Relaxed crystal structures

Ge2Te3 (R-3m), relaxed in r2SCAN:
{"group": "R-3m", "cell": {"a": 3.988, "c": 31.138}, "sites": [["Ge", "6c", 0, 0, 0.3939], ["Te", "3a", 0, 0, 0], ["Te", "6c", 0, 0, 0.2223]]}

ScTe (Fm-3m), relaxed in r2SCAN:
{"group": "Fm-3m", "cell": {"a": 5.886}, "sites": [["Sc", "4a", 0, 0, 0], ["Te", "4b", 0.5, 0.5, 0.5]]}

Ge7Te8 (Fm-3m), relaxed in r2SCAN:
{"group": "Fm-3m", "cell": {"a": 11.762}, "sites": [["Ge", "4b", 0.5, 0.5, 0.5], ["Ge", "24d", 0, 0.25, 0.25], ["Te", "8c", 0.25, 0.25, 0.25], ["Te", "24e", 0.2505, 0, 0]]}

Ge2Te3 (P-31m), relaxed in r2SCAN:
{"group": "P-31m", "cell": {"a": 6.968, "c": 7.331}, "sites": [["Ge", "2c", "1/3", "2/3", 0], ["Ge", "2e", 0, 0, 0.1651], ["Te", "6k", 0.357, 0, 0.2589]]}

Ge2Te3 (R-3m), relaxed in PBEsol:
{"group": "R-3m", "cell": {"a": 4.014, "c": 28.151}, "sites": [["Ge", "6c", 0, 0, 0.3983], ["Te", "3a", 0, 0, 0], ["Te", "6c", 0, 0, 0.2119]]}

ScGe3Te6 (P312), relaxed in r2SCAN:
{"group": "P312", "cell": {"a": 7.114, "c": 7.314}, "sites": [["Sc", "1c", "1/3", "2/3", 0], ["Ge", "1e", "2/3", "1/3", 0], ["Ge", "2g", 0, 0, 0.1649], ["Te", "6l", 0.351, -0.0007, 0.2536]]}

ScGeTe (P-3m1), relaxed in r2SCAN:
{"group": "P-3m1", "cell": {"a": 4.023, "c": 11.344}, "sites": [["Sc", "2c", 0, 0, 0.2028], ["Ge", "2d", "1/3", "2/3", 0.9554], ["Te", "2d", "1/3", "2/3", 0.3447]]}

ScGe2 (Cmcm), relaxed in r2SCAN:
{"group": "Cmcm", "cell": {"a": 3.862, "b": 15.099, "c": 3.786}, "sites": [["Sc", "4c", 0, 0.103, 0.25], ["Ge", "4c", 0, 0.7482, 0.25], ["Ge", "4c", 0, 0.4444, 0.25]]}

GeTe (R-3m), relaxed in r2SCAN:
{"group": "R-3m", "cell": {"a": 4.03, "c": 25.815}, "sites": [["Ge", "6c", 0, 0, 0.3697], ["Te", "6c", 0, 0, 0.0935]]}

Ge4Te5 (P-3m1), relaxed in r2SCAN:
{"group": "P-3m1", "cell": {"a": 4.003, "c": 18.888}, "sites": [["Te", "1a", 0, 0, 0], ["Ge", "2d", "1/3", "2/3", 0.0992], ["Te", "2d", "1/3", "2/3", 0.8178], ["Te", "2c", 0, 0, 0.371], ["Ge", "2d", "1/3", "2/3", 0.4496]]}

ScTe (P63/mmc), relaxed in PBEsol:
{"group": "P6_3/mmc", "cell": {"a": 4.039, "c": 6.948}, "sites": [["Sc", "2a", 0, 0, 0], ["Te", "2c", "1/3", "2/3", 0.25]]}

GeTe2 (P-3m1), relaxed in PBEsol:
{"group": "P-3m1", "cell": {"a": 4.151, "c": 5.37}, "sites": [["Ge", "1a", 0, 0, 0], ["Te", "2d", "1/3", "2/3", 0.3004]]}

Ge3Te4 (R-3m), relaxed in r2SCAN:
{"group": "R-3m", "cell": {"a": 3.957, "c": 46.232}, "sites": [["Ge", "3a", 0, 0, 0], ["Ge", "6c", 0, 0, 0.1458], ["Te", "6c", 0, 0, 0.2974], ["Te", "6c", 0, 0, 0.4467]]}

Ge7Te8 (P-3m1), relaxed in r2SCAN:
{"group": "P-3m1", "cell": {"a": 3.997, "c": 32.366}, "sites": [["Ge", "1a", 0, 0, 0], ["Te", "2d", "1/3", "2/3", 0.0508], ["Te", "2d", "1/3", "2/3", 0.8415], ["Ge", "2c", 0, 0, 0.2044], ["Ge", "2d", "1/3", "2/3", 0.263], ["Te", "2d", "1/3", "2/3", 0.691], ["Te", "2c", 0, 0, 0.425], ["Ge", "2d", "1/3", "2/3", 0.4709]]}
